Relaxed surfaces of BSi2P (Cc)

Miller indices refer to the conventional cell with roughly a = 7.0 Å, b = 7.0 Å, c = 6.1 Å, beta = 125.3°. A slab's termination, or an adsorbate's site, needn't be the most stable one. Unless it was free, the lattice is the bulk crystal's, which may come from another functional.

A (001) slab (6 B, 6 P and 12 Si atoms), relaxed in r2SCAN+rVV10 with the first 8 atoms held:
24
Lattice="4.993 0 0 0.0039 4.993 0 0 0 27.2244" pbc="T T F"
P 4.378 1.647 11.769
Si 1.888 4.629 11.776
B 0.555 0.614 12.999
Si 3.151 3.112 13.001
Si 1.613 1.862 14.231
P 4.596 4.363 14.223
Si 3.129 0.598 15.455
B 0.635 3.191 15.453
P 1.581 3.892 6.833
Si 4.786 2.556 7.303
Si 0.684 0.567 8.072
B 3.006 3.155 8.07
P 2.149 1.828 9.304
Si 4.083 4.416 9.332
Si 0.644 3.089 10.506
B 3.121 0.703 10.584
P 1.879 4.158 16.647
Si 4.377 2.13 16.705
B 3.022 3.161 17.882
Si 0.673 0.628 17.977
P 2.199 1.857 19.11
Si 4.24 4.188 19.199
B 3.875 1.045 19.779
Si 0.249 2.396 20.344

A (010) slab (6 B, 6 P and 12 Si atoms), relaxed in r2SCAN+rVV10:
24
Lattice="6.0438 0 0 -1.9263 5.733 0 0 0 22.8581" pbc="T T F"
P 2.121 5.09 6.67
Si 2.262 2.784 6.854
B 5.646 0.082 7.364
Si 0.066 1.991 7.427
Si -0.991 4.912 8.596
Si 3.134 0.004 8.673
P 3.127 2.272 8.927
B 5.023 2.892 8.857
P 0.155 2.32 10.397
B 2.068 2.828 10.512
Si 0.02 0.053 10.562
Si 2.004 4.87 10.696
Si 2.968 2.004 12.162
Si -0.943 2.92 12.296
B 1.105 5.695 12.346
P -0.808 5.186 12.461
P 2.164 5.138 13.931
B 5.986 0.026 14.001
Si 2.171 2.87 14.185
Si -0.028 2.046 14.262
Si -0.898 4.858 15.431
B 4.683 2.949 15.494
Si 1.298 5.65 16.004
P 3.084 2.223 16.188

A (10-1) slab (8 B, 8 P and 16 Si atoms), relaxed in r2SCAN+rVV10 with the first 16 atoms held:
32
Lattice="6.048 0 0 0 7.064 0 0 0 23.195" pbc="T T F"
B 0.982 0.827 9.725
B 4.006 2.705 9.725
Si 0.944 4.428 9.781
Si 3.968 6.168 9.781
Si 5.085 1.075 10.334
Si 2.061 2.457 10.334
P 4.88 4.261 10.606
P 1.856 6.335 10.606
Si 4.931 0.896 12.645
Si 1.907 2.636 12.645
B 4.968 4.359 12.589
B 1.944 6.237 12.589
Si 3.023 4.607 13.199
Si -0.001 5.989 13.199
P 2.819 0.729 13.47
P 5.843 2.803 13.47
Si 2.993 1.022 6.635
Si 6.017 2.51 6.635
Si 1.145 4.45 7.396
B 3.154 4.448 7.375
B 0.13 6.148 7.375
Si 4.169 6.146 7.396
P 0.995 0.764 7.765
P 4.019 2.768 7.765
B 3.03 0.823 15.488
B 0.006 2.709 15.488
Si 2.885 4.522 15.577
Si 5.909 6.074 15.577
Si 1.05 0.996 15.759
Si 4.074 2.536 15.759
P 0.822 4.226 16.469
P 3.846 6.37 16.469

A (021) slab (8 B, 8 P and 16 Si atoms), relaxed in r2SCAN+rVV10 with the first 16 atoms held:
32
Lattice="6.0475 0 0 -0.0042 7.0584 0 0 0 23.2365" pbc="T T F"
Si 1.625 3.36 9.727
P 4.619 5.465 9.754
P 1.419 0.171 10.004
Si 4.425 1.595 10.039
B 2.473 1.73 10.642
Si 5.523 3.562 10.609
Si 2.514 5.326 10.588
B 5.559 7.024 10.551
P 2.559 1.934 12.621
Si 5.608 6.888 12.594
P 5.401 3.699 12.871
Si 2.36 5.123 12.906
B 3.499 3.493 13.418
Si 3.462 0.031 13.476
Si 0.453 1.796 13.455
B 0.408 5.258 13.509
P 0.716 1.945 6.744
P 3.504 3.681 6.965
Si 3.756 6.925 7.281
Si 0.488 5.042 7.496
Si 4.693 1.91 7.632
B 1.656 3.452 7.631
Si 1.51 0.081 7.728
B 4.555 5.151 7.736
Si 3.487 3.43 15.511
P 0.469 5.428 15.454
B 1.425 0.037 15.79
P 3.362 0.03 15.787
Si 0.316 1.697 15.833
B 4.349 1.662 15.868
Si 1.405 3.654 16.585
Si 4.556 5.253 16.634

A (100) slab (8 B, 8 P and 16 Si atoms), relaxed in r2SCAN+rVV10 with the first 16 atoms held:
32
Lattice="6.0438 0 0 0 7.064 0 0 0 23.2018" pbc="T T F"
Si 2.959 1.075 9.727
Si 5.981 5.989 9.727
P 0.13 2.803 10.007
P 3.152 4.261 10.007
Si 5.101 0.896 10.609
B 2.038 2.705 10.555
B 5.059 4.359 10.555
Si 2.079 6.168 10.609
Si 1.996 2.457 12.593
Si 5.018 4.607 12.593
P 5.21 0.729 12.874
P 2.189 6.335 12.874
B 1.074 0.827 13.422
B 4.096 6.237 13.422
Si 4.138 2.636 13.475
Si 1.116 4.428 13.475
P 0.933 0.74 6.907
P 3.955 6.324 6.907
Si 3.725 2.367 7.381
Si 0.703 4.697 7.381
B 2.773 0.682 7.545
B 5.795 6.382 7.545
Si 5.984 2.542 7.749
Si 2.962 4.522 7.749
Si 0.985 1.005 15.491
Si 4.007 6.059 15.491
B 0.022 2.748 15.773
P 4.128 2.716 15.777
P 1.106 4.348 15.777
B 3.044 4.316 15.773
Si 3.039 0.858 16.62
Si 0.017 6.206 16.62
